Relaxed structures from a DFT study of interstitial N at the (110) twin boundary in MnP-type NiSi

They can include metastable forms and reference structures, such as a clean host or a free molecule. Learned potentials proposed many of the starting structures, and made any amorphous part.

A periodic cell (NNi72Si72), relaxed in r2SCAN with the first 24 atoms held:
145
Lattice="5.5689 6.1081 0 -5.5689 6.1081 0 0 0 25.0817" pbc="T T T"
Ni -0.311 5.533 0.007
Ni -0.311 11.641 0.007
Si -0.963 3.313 0.412
Si -0.963 9.421 0.412
Si -1.763 7.01 0.972
Si 3.806 7.011 0.972
Ni 0.387 1.621 1.335
Ni -2.457 4.832 1.305
Ni 3.112 4.832 1.305
Ni 0.387 7.729 1.335
Si -4.619 5.471 1.932
Si 0.95 5.47 1.932
Si -1.834 2.417 23.15
Si -1.834 8.524 23.15
Ni -2.398 4.675 23.747
Ni 3.171 4.675 23.747
Ni 0.327 1.778 23.777
Ni 0.327 7.886 23.777
Si 1.022 3.957 24.109
Si 1.022 10.065 24.109
Si -3.747 6.367 24.67
Si 1.822 6.367 24.67
Ni -3.096 8.587 25.075
Ni 2.473 8.587 25.075
Si 1.885 3.087 2.232
Si 1.884 9.196 2.227
Ni -0.35 3.766 2.721
Ni -0.357 9.881 2.712
Ni -3.118 6.909 2.866
Ni 2.453 6.912 2.86
Si -0.91 1.548 3.267
Si -0.911 7.661 3.263
Si -1.836 5.188 3.613
Si 3.719 5.186 3.615
Ni 0.345 5.951 4.15
Ni -2.439 2.964 4.18
Ni -5.228 5.948 4.159
Ni -2.447 9.074 4.184
Si 0.934 3.7 4.638
Si 0.955 9.791 4.599
Si -3.723 7.383 5.083
Si 1.845 7.382 5.081
Ni -0.35 2.016 5.518
Ni -3.117 5.128 5.529
Ni 2.429 5.13 5.545
Ni -0.344 8.114 5.513
Si 4.617 5.87 6.046
Si -0.932 5.84 6.051
Si -1.862 9.545 6.416
Si -1.886 3.404 6.453
Ni 0.35 10.262 6.846
Ni 0.316 4.117 6.95
Ni 3.089 7.242 7.001
Ni -2.415 7.276 6.978
Si 0.963 1.904 7.428
Si 0.898 7.97 7.443
Si 1.813 5.534 7.845
Si -3.695 5.562 7.801
Ni 5.271 6.359 8.22
Ni -0.37 6.229 8.327
Ni 2.496 3.295 8.387
Ni 2.386 9.419 8.359
Si -0.833 9.905 8.741
Si -0.952 4.039 8.913
Si 3.648 7.725 9.241
Si -1.891 7.623 9.296
Ni 0.316 2.291 9.674
Ni 3.057 5.465 9.736
Ni 0.355 8.27 9.727
Ni -2.539 5.394 9.804
N -0.61 11.232 9.824
Si 0.888 6.028 10.296
Si -4.738 6.082 10.324
Si 1.871 3.676 10.631
Si 1.918 9.679 10.641
Ni -3.182 7.501 11.218
Ni 2.439 7.46 11.242
Ni -0.31 4.277 11.257
Ni -0.146 10.276 11.534
Si -0.997 2.079 11.564
Si -1.031 8.19 11.606
Si -1.828 5.786 12.14
Si 3.754 5.793 12.259
Ni 0.321 0.532 12.583
Ni -2.443 3.558 12.578
Ni 3.091 3.581 12.586
Ni 0.308 6.613 12.554
Si 0.952 2.748 12.991
Si 0.973 8.835 13.011
Si 1.738 5.147 13.547
Si -3.798 5.154 13.525
Ni -0.39 4.447 13.911
Ni -3.095 7.346 13.857
Ni 2.466 7.326 13.873
Ni -0.387 10.582 13.971
Si -0.935 6.713 14.486
Si 4.631 6.729 14.522
Si -1.889 2.991 14.817
Si -1.886 9.091 14.819
Ni 0.353 2.321 15.311
Ni 0.354 8.422 15.309
Ni -2.446 5.294 15.427
Ni 3.109 5.286 15.42
Si 0.902 4.547 15.851
Si 0.928 10.662 15.851
Si -3.705 7.024 16.199
Si 1.859 7.018 16.211
Ni -0.342 6.277 16.73
Ni 5.228 6.272 16.736
Ni 2.443 3.141 16.768
Ni 2.447 9.246 16.769
Si -0.937 2.423 17.225
Si -0.939 8.532 17.223
Si 3.711 4.855 17.649
Si -1.856 4.857 17.651
Ni 0.343 4.129 18.101
Ni -2.444 7.114 18.149
Ni 0.344 10.235 18.097
Ni 3.124 7.115 18.153
Si -4.641 6.401 18.636
Si 0.926 6.402 18.635
Si 1.863 2.73 19.026
Si 1.861 8.839 19.027
Ni -0.334 2.015 19.514
Ni -0.335 8.123 19.515
Ni -3.123 5.004 19.563
Ni 2.446 5.004 19.562
Si -0.926 4.276 20.006
Si -0.924 10.384 20.004
Si -1.842 6.707 20.444
Si 3.728 6.705 20.445
Ni -2.438 2.857 20.927
Ni -5.224 5.988 20.895
Ni 0.345 5.987 20.894
Ni -2.438 8.967 20.927
Si 0.933 2.107 21.456
Si 0.933 8.215 21.457
Si -3.687 4.582 21.815
Si 1.881 4.582 21.815
Ni -0.328 3.842 22.225
Ni -0.327 9.95 22.226
Ni -3.13 6.811 22.358
Ni 2.438 6.811 22.358
Si -0.894 6.134 22.849
Si 4.675 6.135 22.849

A periodic cell (NNi72Si72), relaxed in r2SCAN with the first 24 atoms held:
145
Lattice="5.5689 6.1081 0 -5.5689 6.1081 0 0 0 25.0817" pbc="T T T"
Ni -0.311 5.533 0.007
Ni -0.311 11.641 0.007
Si -0.963 3.313 0.412
Si -0.963 9.421 0.412
Si -1.763 7.01 0.972
Si 3.806 7.011 0.972
Ni 0.387 1.621 1.335
Ni -2.457 4.832 1.305
Ni 3.112 4.832 1.305
Ni 0.387 7.729 1.335
Si -4.619 5.471 1.932
Si 0.95 5.47 1.932
Si -1.834 2.417 23.15
Si -1.834 8.524 23.15
Ni -2.398 4.675 23.747
Ni 3.171 4.675 23.747
Ni 0.327 1.778 23.777
Ni 0.327 7.886 23.777
Si 1.022 3.957 24.109
Si 1.022 10.065 24.109
Si -3.747 6.367 24.67
Si 1.822 6.367 24.67
Ni -3.096 8.587 25.075
Ni 2.473 8.587 25.075
Si 1.89 3.086 2.237
Si 1.886 9.193 2.238
Ni -0.342 3.761 2.735
Ni -0.344 9.869 2.739
Ni -3.111 6.902 2.846
Ni 2.455 6.904 2.861
Si -0.911 1.535 3.263
Si -0.899 7.642 3.275
Si -1.847 5.175 3.627
Si 3.714 5.17 3.628
Ni -5.226 5.924 4.149
Ni -2.438 2.953 4.188
Ni 0.357 5.926 4.162
Ni -2.432 9.054 4.189
Si 0.952 3.677 4.657
Si 0.947 9.783 4.662
Si -3.719 7.347 5.053
Si 1.869 7.35 5.088
Ni -0.351 1.98 5.505
Ni -0.321 8.078 5.531
Ni -3.117 5.092 5.575
Ni 2.465 5.091 5.574
Si -0.922 5.81 6.052
Si 4.668 5.8 6.071
Si -1.821 9.494 6.441
Si -1.851 3.376 6.451
Ni -2.438 7.218 6.934
Ni 0.344 4.122 6.963
Ni 3.122 7.184 7.003
Ni 0.351 10.178 6.988
Si 0.941 1.848 7.387
Si 0.957 7.923 7.451
Si -3.712 5.548 7.859
Si 1.878 5.473 7.965
Ni 2.476 3.179 8.265
Ni -0.399 6.286 8.299
Ni 5.287 6.288 8.258
Ni 2.428 9.422 8.353
Si -0.913 4.084 8.919
Si -1.019 10.21 8.943
Si 3.778 7.822 9.123
Si -1.899 7.678 9.237
Ni 0.309 8.444 9.632
Ni 0.377 2.357 9.655
N 2.093 5.449 9.765
Ni -2.464 5.453 9.805
Ni 3.955 5.956 10.278
Si -4.733 6.087 10.305
Si 0.645 6.256 10.377
Si 1.928 3.804 10.481
Si 1.859 9.83 10.621
Ni -3.189 7.555 11.181
Ni -0.34 4.296 11.278
Ni 2.33 7.695 11.316
Ni -0.238 10.364 11.399
Si -1.054 2.087 11.534
Si -1.045 8.265 11.571
Si -1.859 5.845 12.141
Ni 3.025 3.614 12.512
Si 3.747 5.822 12.463
Ni 0.328 0.589 12.579
Ni -2.451 3.645 12.583
Ni 0.262 6.677 12.579
Si 0.902 2.788 12.962
Si 0.967 8.91 12.962
Si -3.807 5.206 13.539
Si 1.68 5.184 13.507
Ni -0.419 4.494 13.918
Ni -3.116 7.408 13.858
Ni 2.454 7.371 13.883
Ni -0.394 10.608 13.935
Si -0.974 6.763 14.498
Si 4.639 6.789 14.526
Si -1.912 3.042 14.814
Si -1.905 9.142 14.796
Ni 0.338 2.374 15.31
Ni 0.338 8.466 15.294
Ni -2.466 5.337 15.442
Ni 3.1 5.329 15.396
Si 0.893 4.597 15.837
Si 0.906 10.697 15.847
Si -3.723 7.073 16.195
Si 1.843 7.059 16.201
Ni -0.353 6.318 16.73
Ni 5.217 6.311 16.728
Ni 2.429 3.187 16.754
Ni 2.431 9.287 16.771
Si -0.95 2.464 17.227
Si -0.951 8.574 17.211
Si 3.698 4.894 17.638
Si -1.863 4.891 17.654
Ni 0.336 4.165 18.099
Ni 3.114 7.149 18.147
Ni -2.453 7.15 18.143
Ni 0.332 10.271 18.094
Si -4.649 6.434 18.631
Si 0.921 6.433 18.631
Si 1.853 2.76 19.019
Si 1.85 8.869 19.026
Ni -0.343 2.042 19.517
Ni -0.344 8.15 19.511
Ni -3.133 5.032 19.562
Ni 2.437 5.03 19.559
Si -0.936 4.299 20.005
Si -0.937 10.407 20
Si -1.845 6.728 20.44
Si 3.722 6.727 20.441
Ni -2.444 2.877 20.928
Ni -5.229 6.004 20.89
Ni 0.34 6.003 20.891
Ni -2.444 8.983 20.923
Si 0.932 2.12 21.454
Si 0.929 8.228 21.453
Si -3.697 4.594 21.816
Si 1.875 4.594 21.814
Ni -0.332 3.851 22.224
Ni -0.334 9.96 22.223
Ni -3.135 6.819 22.353
Ni 2.433 6.82 22.354
Si -0.898 6.139 22.848
Si 4.67 6.14 22.847

A periodic cell (NNi72Si72), relaxed in r2SCAN with the first 24 atoms held:
145
Lattice="5.5689 6.1081 0 -5.5689 6.1081 0 0 0 25.0817" pbc="T T T"
Ni -0.311 5.533 0.007
Ni -0.311 11.641 0.007
Si -0.963 3.313 0.412
Si -0.963 9.421 0.412
Si -1.763 7.01 0.972
Si 3.806 7.011 0.972
Ni 0.387 1.621 1.335
Ni -2.457 4.832 1.305
Ni 3.112 4.832 1.305
Ni 0.387 7.729 1.335
Si -4.619 5.471 1.932
Si 0.95 5.47 1.932
Si -1.834 2.417 23.15
Si -1.834 8.524 23.15
Ni -2.398 4.675 23.747
Ni 3.171 4.675 23.747
Ni 0.327 1.778 23.777
Ni 0.327 7.886 23.777
Si 1.022 3.957 24.109
Si 1.022 10.065 24.109
Si -3.747 6.367 24.67
Si 1.822 6.367 24.67
Ni -3.096 8.587 25.075
Ni 2.473 8.587 25.075
Si 1.893 3.083 2.231
Si 1.894 9.191 2.23
Ni -0.338 3.762 2.726
Ni -0.34 9.869 2.721
Ni -3.106 6.904 2.852
Ni 2.463 6.904 2.854
Si -0.896 1.537 3.263
Si -0.898 7.645 3.262
Si -1.834 5.177 3.619
Si 3.735 5.176 3.615
Ni -5.204 5.934 4.145
Ni 0.362 5.933 4.148
Ni -2.421 2.951 4.182
Ni -2.423 9.06 4.182
Si 0.966 3.678 4.632
Si 0.967 9.785 4.624
Si -3.692 7.354 5.07
Si 1.873 7.357 5.067
Ni -0.313 1.981 5.512
Ni -0.318 8.089 5.507
Ni -3.096 5.098 5.554
Ni 2.47 5.103 5.553
Si 4.664 5.817 6.035
Si -0.896 5.82 6.054
Si -1.819 3.39 6.434
Si -1.83 9.496 6.437
Ni 0.375 4.107 6.926
Ni 0.374 10.216 6.904
Ni -2.403 7.228 6.967
Ni 3.16 7.226 6.96
Si 0.97 1.86 7.419
Si 0.969 7.963 7.409
Si -3.687 5.527 7.83
Si 1.878 5.528 7.843
Ni -0.292 6.253 8.312
Ni 5.262 6.258 8.272
Ni 2.484 9.384 8.326
Ni 2.483 3.27 8.356
Si -0.88 10.135 8.843
Si -0.886 4.024 8.872
Si -1.796 7.681 9.206
Si 3.738 7.674 9.209
Ni 0.4 8.408 9.629
Ni 0.386 2.292 9.654
Ni -2.386 5.451 9.745
Ni 3.185 5.452 9.726
Si -4.586 6.097 10.174
Si 0.953 6.154 10.279
Si 1.868 3.756 10.586
Si 1.899 9.834 10.568
Ni -3.065 7.608 11.092
Ni -0.283 10.459 11.127
Ni -0.297 4.449 11.169
Ni 2.477 7.583 11.185
Si -0.965 2.284 11.483
Si -0.954 8.302 11.523
Si 3.641 5.776 11.993
Si -1.813 5.91 12.102
Ni 0.526 0.73 12.236
Ni 3.099 3.615 12.526
Ni -2.443 3.668 12.497
Ni 0.336 6.712 12.551
Si 0.987 8.935 12.937
Si 0.983 2.833 13.004
N 4.724 6.175 13.288
Si -3.795 5.223 13.485
Si 1.762 5.222 13.559
Ni -0.39 4.509 13.872
Ni -3.129 7.375 13.857
Ni -0.366 10.502 13.879
Ni 2.276 7.467 14.041
Si -0.959 6.767 14.475
Si -1.958 3.132 14.775
Si 4.367 6.922 14.77
Si -1.951 9.133 14.805
Ni 0.268 8.508 15.333
Ni 0.296 2.405 15.352
Ni -2.476 5.353 15.432
Ni 2.99 5.33 15.544
Si 0.87 10.735 15.816
Si 0.815 4.606 15.86
Si -3.751 7.088 16.189
Si 1.738 7.087 16.283
Ni -0.41 6.338 16.748
Ni 2.39 3.195 16.773
Ni 5.193 6.312 16.758
Ni 2.392 9.319 16.758
Si -0.994 8.59 17.243
Si -0.991 2.487 17.252
Si -1.904 4.91 17.662
Si 3.679 4.886 17.697
Ni 0.299 4.168 18.119
Ni 0.308 10.283 18.102
Ni -2.488 7.167 18.159
Ni 3.082 7.164 18.161
Si -4.669 6.445 18.648
Si 0.878 6.435 18.659
Si 1.824 2.773 19.037
Si 1.822 8.883 19.028
Ni -0.369 2.053 19.534
Ni -0.368 8.163 19.537
Ni -3.156 5.038 19.572
Ni 2.409 5.04 19.588
Si -0.963 4.311 20.017
Si -0.956 10.417 20.018
Si -1.865 6.734 20.448
Si 3.708 6.731 20.452
Ni -2.463 2.879 20.93
Ni -5.244 6.009 20.901
Ni 0.321 6.008 20.909
Ni -2.461 8.985 20.935
Si 0.919 2.123 21.464
Si 0.921 8.232 21.463
Si -3.706 4.6 21.821
Si 1.862 4.598 21.828
Ni -0.343 3.856 22.226
Ni -0.341 9.962 22.229
Ni -3.146 6.824 22.363
Ni 2.423 6.824 22.363
Si -0.908 6.143 22.858
Si 4.664 6.142 22.855

A slab (NNi72Si72), relaxed in r2SCAN with the first 24 atoms held:
145
Lattice="5.5689 6.1081 0 -5.5689 6.1081 0 0 0 37.12" pbc="T T F"
Si -1.821 2.359 17.306
Si -1.821 8.467 17.306
Ni 0.339 1.717 17.931
Ni -2.386 4.613 17.909
Ni 3.183 4.613 17.909
Ni 0.339 7.825 17.931
Si 1.032 3.9 18.268
Si 1.032 10.008 18.268
Si -3.737 6.305 18.835
Si 1.832 6.305 18.835
Ni -0.304 5.476 19.248
Ni -3.089 8.527 19.225
Ni 2.48 8.527 19.225
Ni -0.304 11.584 19.248
Si -0.96 3.261 19.644
Si -0.96 9.369 19.644
Si -1.754 6.962 20.218
Si 3.815 6.962 20.218
Ni -2.452 4.786 20.535
Ni 3.117 4.786 20.535
Ni 0.395 1.574 20.56
Ni 0.395 7.682 20.56
Si -4.607 5.432 21.175
Si 0.962 5.431 21.175
Si -1.678 5.714 6.49
Si 3.891 5.714 6.49
Ni 0.268 0.664 6.887
Ni -2.465 3.626 6.941
Ni 3.104 3.626 6.941
Ni 0.268 6.773 6.887
Si 0.973 2.782 7.088
Si 0.973 8.89 7.088
Si -3.854 5.217 7.542
Si 1.715 5.217 7.542
Ni -3.096 7.354 8.02
Ni 2.473 7.354 8.019
Ni -0.346 4.447 8.07
Ni -0.346 10.555 8.07
Si -0.965 6.739 8.691
Si 4.603 6.739 8.691
Si -1.859 2.968 8.977
Si -1.859 9.076 8.977
Ni 0.361 2.3 9.463
Ni -2.451 5.243 9.475
Ni 3.118 5.243 9.475
Ni 0.362 8.408 9.463
Si 0.935 4.535 9.972
Si 0.936 10.643 9.973
Si -3.68 6.992 10.335
Si 1.889 6.992 10.335
Ni 2.451 3.129 10.917
Ni -0.331 6.24 10.872
Ni 5.237 6.24 10.871
Ni 2.451 9.237 10.917
Si -0.925 2.393 11.378
Si -0.925 8.502 11.378
Si -1.857 4.843 11.762
Si 3.712 4.843 11.762
Ni 0.348 4.103 12.25
Ni -2.437 7.094 12.315
Ni 3.132 7.094 12.315
Ni 0.348 10.211 12.25
Si -4.627 6.369 12.77
Si 0.943 6.369 12.77
Si 1.857 2.697 13.176
Si 1.857 8.805 13.176
Ni -0.328 1.974 13.664
Ni -3.115 4.957 13.697
Ni 2.454 4.958 13.697
Ni -0.328 8.082 13.664
Si -0.923 4.232 14.15
Si -0.923 10.34 14.15
Si -1.835 6.657 14.596
Si 3.734 6.657 14.596
Ni -5.215 5.936 15.036
Ni 0.354 5.936 15.037
Ni -2.43 2.811 15.075
Ni -2.43 8.918 15.074
Si 0.943 2.055 15.607
Si 0.942 8.164 15.607
Si -3.677 4.532 15.966
Si 1.892 4.532 15.965
Ni -0.318 3.79 16.38
Ni -0.318 9.899 16.38
Ni -3.121 6.759 16.513
Ni 2.448 6.759 16.513
Si -0.886 6.076 17
Si 4.683 6.076 16.999
Si 1.9 3.033 21.474
Si 1.893 9.148 21.469
Ni -0.335 3.719 21.964
Ni -0.345 9.835 21.961
Ni -3.106 6.862 22.114
Ni 2.461 6.868 22.102
Si -0.897 1.493 22.505
Si -0.896 7.614 22.511
Si -1.831 5.13 22.851
Si 3.721 5.132 22.87
Ni -2.436 2.906 23.431
Ni -5.216 5.883 23.406
Ni 0.354 5.891 23.389
Ni -2.436 9.015 23.448
Si 0.957 3.641 23.881
Si 0.947 9.732 23.87
Si -3.71 7.313 24.339
Si 1.832 7.321 24.323
Ni -0.323 1.943 24.753
Ni -3.105 5.061 24.772
Ni 2.453 5.059 24.816
Ni -0.344 8.049 24.779
Si -0.907 5.782 25.298
Si 4.64 5.792 25.308
Si -1.846 3.348 25.684
Si -1.876 9.452 25.731
Ni 0.333 10.191 26.135
Ni 0.372 4.072 26.161
Ni -2.412 7.194 26.236
Ni 3.126 7.186 26.179
Si 0.946 1.797 26.694
Si 0.911 7.952 26.738
Si -3.695 5.464 27.04
Si 1.872 5.491 27.142
Ni -0.291 6.216 27.562
Ni 5.261 6.151 27.601
Ni 2.431 9.362 27.587
Ni 2.437 3.232 27.684
Si -0.931 3.975 28.034
Si -0.943 10.065 28.078
Si 3.731 7.665 28.322
Si -1.717 7.63 28.528
Ni 0.31 2.156 28.873
Ni -2.375 5.466 28.863
Ni 3.104 5.396 29.064
Ni 0.377 8.456 29.066
Si -4.394 6.174 29.455
Si 0.902 6.217 29.617
Si 1.583 3.766 29.923
Si 1.976 9.932 30.019
Ni 2.532 7.742 30.138
Ni -3.175 7.855 30.148
Ni -0.246 10.792 30.133
Ni -1.224 3.568 30.237
N 0.315 4.795 30.484
Si 4.571 6.853 30.494
Si -1.494 9.114 30.646

A slab (NNi72Si72), relaxed in r2SCAN with the first 24 atoms held:
145
Lattice="5.5689 6.1081 0 -5.5689 6.1081 0 0 0 37.12" pbc="T T F"
Si -1.821 2.359 17.306
Si -1.821 8.467 17.306
Ni 0.339 1.717 17.931
Ni -2.386 4.613 17.909
Ni 3.183 4.613 17.909
Ni 0.339 7.825 17.931
Si 1.032 3.9 18.268
Si 1.032 10.008 18.268
Si -3.737 6.305 18.835
Si 1.832 6.305 18.835
Ni -0.304 5.476 19.248
Ni -3.089 8.527 19.225
Ni 2.48 8.527 19.225
Ni -0.304 11.584 19.248
Si -0.96 3.261 19.644
Si -0.96 9.369 19.644
Si -1.754 6.962 20.218
Si 3.815 6.962 20.218
Ni -2.452 4.786 20.535
Ni 3.117 4.786 20.535
Ni 0.395 1.574 20.56
Ni 0.395 7.682 20.56
Si -4.607 5.432 21.175
Si 0.962 5.431 21.175
Si -1.678 5.713 6.491
Si 3.891 5.713 6.49
Ni 0.267 0.664 6.888
Ni -2.466 3.626 6.942
Ni 3.103 3.625 6.943
Ni 0.267 6.772 6.888
Si 0.972 2.781 7.088
Si 0.972 8.889 7.088
Si -3.855 5.217 7.542
Si 1.715 5.217 7.542
Ni -3.097 7.354 8.02
Ni 2.472 7.354 8.02
Ni -0.347 4.446 8.071
Ni -0.347 10.555 8.071
Si -0.966 6.738 8.691
Si 4.603 6.738 8.691
Si -1.859 2.967 8.978
Si -1.859 9.075 8.978
Ni 0.361 2.298 9.463
Ni -2.452 5.242 9.475
Ni 3.117 5.242 9.476
Ni 0.361 8.407 9.464
Si 0.935 4.534 9.973
Si 0.935 10.642 9.973
Si -3.68 6.991 10.335
Si 1.889 6.991 10.336
Ni 2.45 3.128 10.918
Ni -0.332 6.239 10.872
Ni 5.237 6.239 10.872
Ni 2.45 9.236 10.918
Si -0.926 2.393 11.378
Si -0.926 8.5 11.379
Si -1.857 4.842 11.763
Si 3.712 4.842 11.763
Ni 0.348 4.102 12.25
Ni -2.438 7.093 12.316
Ni 3.132 7.093 12.316
Ni 0.348 10.21 12.25
Si -4.627 6.368 12.77
Si 0.942 6.368 12.77
Si 1.857 2.696 13.176
Si 1.857 8.804 13.176
Ni -0.328 1.973 13.664
Ni -3.115 4.957 13.697
Ni 2.454 4.957 13.698
Ni -0.329 8.081 13.665
Si -0.923 4.231 14.151
Si -0.923 10.339 14.15
Si -1.835 6.656 14.597
Si 3.734 6.656 14.596
Ni -5.215 5.935 15.037
Ni 0.354 5.936 15.037
Ni -2.43 2.809 15.074
Ni -2.43 8.918 15.075
Si 0.942 2.055 15.608
Si 0.942 8.163 15.608
Si -3.676 4.532 15.965
Si 1.892 4.532 15.966
Ni -0.319 3.79 16.379
Ni -0.318 9.899 16.379
Ni -3.121 6.759 16.514
Ni 2.448 6.759 16.513
Si -0.886 6.076 17
Si 4.683 6.076 16.999
Si 1.898 3.035 21.468
Si 1.893 9.146 21.467
Ni -0.336 3.72 21.962
Ni -0.347 9.836 21.954
Ni -3.102 6.86 22.117
Ni 2.459 6.865 22.105
Si -0.897 1.493 22.503
Si -0.89 7.608 22.512
Si -1.831 5.128 22.858
Si 3.723 5.135 22.87
Ni -2.438 2.901 23.429
Ni -5.217 5.89 23.401
Ni 0.351 5.882 23.411
Ni -2.434 9.018 23.429
Si 0.956 3.636 23.878
Si 0.948 9.735 23.86
Si -3.701 7.317 24.344
Si 1.84 7.317 24.332
Ni -0.331 1.947 24.749
Ni -3.111 5.065 24.769
Ni 2.449 5.063 24.814
Ni -0.337 8.046 24.772
Si -0.917 5.807 25.34
Si 4.635 5.807 25.306
Si -1.859 3.355 25.68
Si -1.854 9.453 25.683
Ni 0.336 10.19 26.114
Ni 0.345 4.1 26.154
Ni 3.121 7.212 26.207
Ni -2.415 7.195 26.272
Si 0.949 1.817 26.663
Si 0.896 7.94 26.743
Si -3.742 5.491 27.025
Si 1.843 5.524 27.122
Ni 2.462 3.279 27.578
Ni 5.259 6.196 27.584
Ni 2.412 9.379 27.597
Ni -0.306 6.224 27.685
Si -1.033 4.032 28.012
Si -0.947 10.078 28.026
Si 3.768 7.661 28.43
Si -1.805 7.688 28.585
Ni 0.338 2.412 28.741
Ni -2.494 5.534 28.874
Ni 3.153 5.47 28.948
Ni 0.356 8.428 28.993
Si -4.604 6.231 29.548
Si 1.049 6.304 29.647
Si 1.765 3.951 29.871
Si 1.867 9.988 29.887
Ni -0.354 4.568 30.064
Ni -0.285 10.652 30.069
Ni -3.271 7.937 30.238
Ni 2.544 7.887 30.207
N 0.508 1.348 30.717
Si -0.894 2.406 30.723
Si -1.524 9.053 30.721

A slab (NNi72Si72), relaxed in r2SCAN with the first 24 atoms held:
145
Lattice="5.5689 6.1081 0 -5.5689 6.1081 0 0 0 37.12" pbc="T T F"
Si -1.821 2.359 17.306
Si -1.821 8.467 17.306
Ni 0.339 1.717 17.931
Ni -2.386 4.613 17.909
Ni 3.183 4.613 17.909
Ni 0.339 7.825 17.931
Si 1.032 3.9 18.268
Si 1.032 10.008 18.268
Si -3.737 6.305 18.835
Si 1.832 6.305 18.835
Ni -0.304 5.476 19.248
Ni -3.089 8.527 19.225
Ni 2.48 8.527 19.225
Ni -0.304 11.584 19.248
Si -0.96 3.261 19.644
Si -0.96 9.369 19.644
Si -1.754 6.962 20.218
Si 3.815 6.962 20.218
Ni -2.452 4.786 20.535
Ni 3.117 4.786 20.535
Ni 0.395 1.574 20.56
Ni 0.395 7.682 20.56
Si -4.607 5.432 21.175
Si 0.962 5.431 21.175
Si 4.618 5.184 5.898
N -0.472 9.661 6.235
Si -1.603 5.66 6.491
Ni 3.224 3.555 6.837
Ni 0.318 0.703 6.916
Ni 0.371 6.653 6.914
Ni -2.521 3.632 6.964
Si 0.926 8.86 6.95
Si 1.11 2.826 7.101
Si 1.919 5.201 7.516
Si -3.819 5.264 7.59
Ni -0.283 4.399 8.041
Ni -3.04 7.369 8.052
Ni 2.409 7.438 8.132
Ni -0.331 10.605 8.168
Si 4.526 6.709 8.616
Si -0.912 6.756 8.661
Si -1.826 2.981 8.975
Si -1.89 9.131 9.007
Ni 0.36 2.269 9.409
Ni -2.411 5.264 9.481
Ni 0.33 8.452 9.478
Ni 3.106 5.277 9.559
Si 0.934 4.527 9.954
Si 0.96 10.675 9.996
Si -3.676 7 10.338
Si 1.846 7.014 10.365
Ni 2.438 3.137 10.943
Ni -0.334 6.252 10.86
Ni 5.238 6.273 10.875
Ni 2.464 9.248 10.909
Si -0.904 2.4 11.36
Si -0.934 8.503 11.388
Si -1.837 4.844 11.759
Si 3.729 4.849 11.785
Ni 0.353 10.212 12.246
Ni 0.354 4.109 12.251
Ni -2.438 7.092 12.322
Ni 3.134 7.104 12.306
Si -4.624 6.367 12.771
Si 0.939 6.374 12.769
Si 1.854 2.696 13.184
Si 1.858 8.802 13.174
Ni -0.328 1.964 13.657
Ni -3.112 4.95 13.685
Ni 2.452 4.96 13.7
Ni -0.329 8.084 13.675
Si -0.919 4.227 14.148
Si -0.925 10.341 14.149
Si -1.839 6.654 14.597
Si 3.733 6.657 14.594
Ni -5.215 5.935 15.04
Ni 0.351 5.935 15.039
Ni -2.428 2.808 15.072
Ni -2.431 8.918 15.079
Si 0.938 2.053 15.605
Si 0.945 8.162 15.612
Si -3.673 4.533 15.961
Si 1.89 4.532 15.966
Ni -0.319 3.791 16.381
Ni -0.316 9.899 16.376
Ni -3.123 6.759 16.517
Ni 2.449 6.758 16.515
Si -0.888 6.077 16.999
Si 4.683 6.076 17.001
Si 1.898 3.034 21.468
Si 1.898 9.143 21.468
Ni -0.342 3.723 21.957
Ni -0.342 9.832 21.956
Ni -3.105 6.86 22.113
Ni 2.464 6.86 22.112
Si -0.892 1.494 22.507
Si -0.891 7.603 22.507
Si -1.838 5.129 22.864
Si 3.73 5.129 22.864
Ni -2.436 2.901 23.431
Ni -5.216 5.882 23.407
Ni 0.353 5.882 23.407
Ni -2.435 9.009 23.432
Si 0.954 3.627 23.865
Si 0.953 9.735 23.864
Si -3.718 7.314 24.341
Si 1.851 7.314 24.342
Ni -0.333 1.934 24.758
Ni -3.113 5.06 24.792
Ni 2.456 5.061 24.792
Ni -0.333 8.042 24.759
Si -0.926 5.797 25.324
Si 4.643 5.797 25.324
Si -1.86 3.338 25.686
Si -1.86 9.446 25.686
Ni 0.35 4.074 26.118
Ni 0.35 10.183 26.117
Ni -2.436 7.197 26.232
Ni 3.133 7.197 26.232
Si 0.909 1.815 26.722
Si 0.909 7.923 26.722
Si -3.726 5.485 27.082
Si 1.842 5.485 27.082
Ni 2.439 3.236 27.6
Ni -0.316 6.189 27.612
Ni 5.253 6.189 27.612
Ni 2.44 9.344 27.601
Si -0.971 3.973 27.995
Si -0.971 10.081 27.995
Si -1.796 7.625 28.521
Si 3.774 7.625 28.522
Ni 0.311 2.346 28.911
Ni -2.43 5.443 28.913
Ni 3.139 5.443 28.912
Ni 0.311 8.454 28.911
Si -4.502 6.293 29.513
Si 1.067 6.293 29.512
Si 1.75 3.902 29.876
Si 1.749 10.011 29.876
Ni -0.297 4.683 30.01
Ni -0.298 10.792 30.009
Ni -3.199 7.902 30.162
Ni 2.37 7.903 30.161
Si -1.513 3.045 30.625
Si -1.51 9.15 30.625
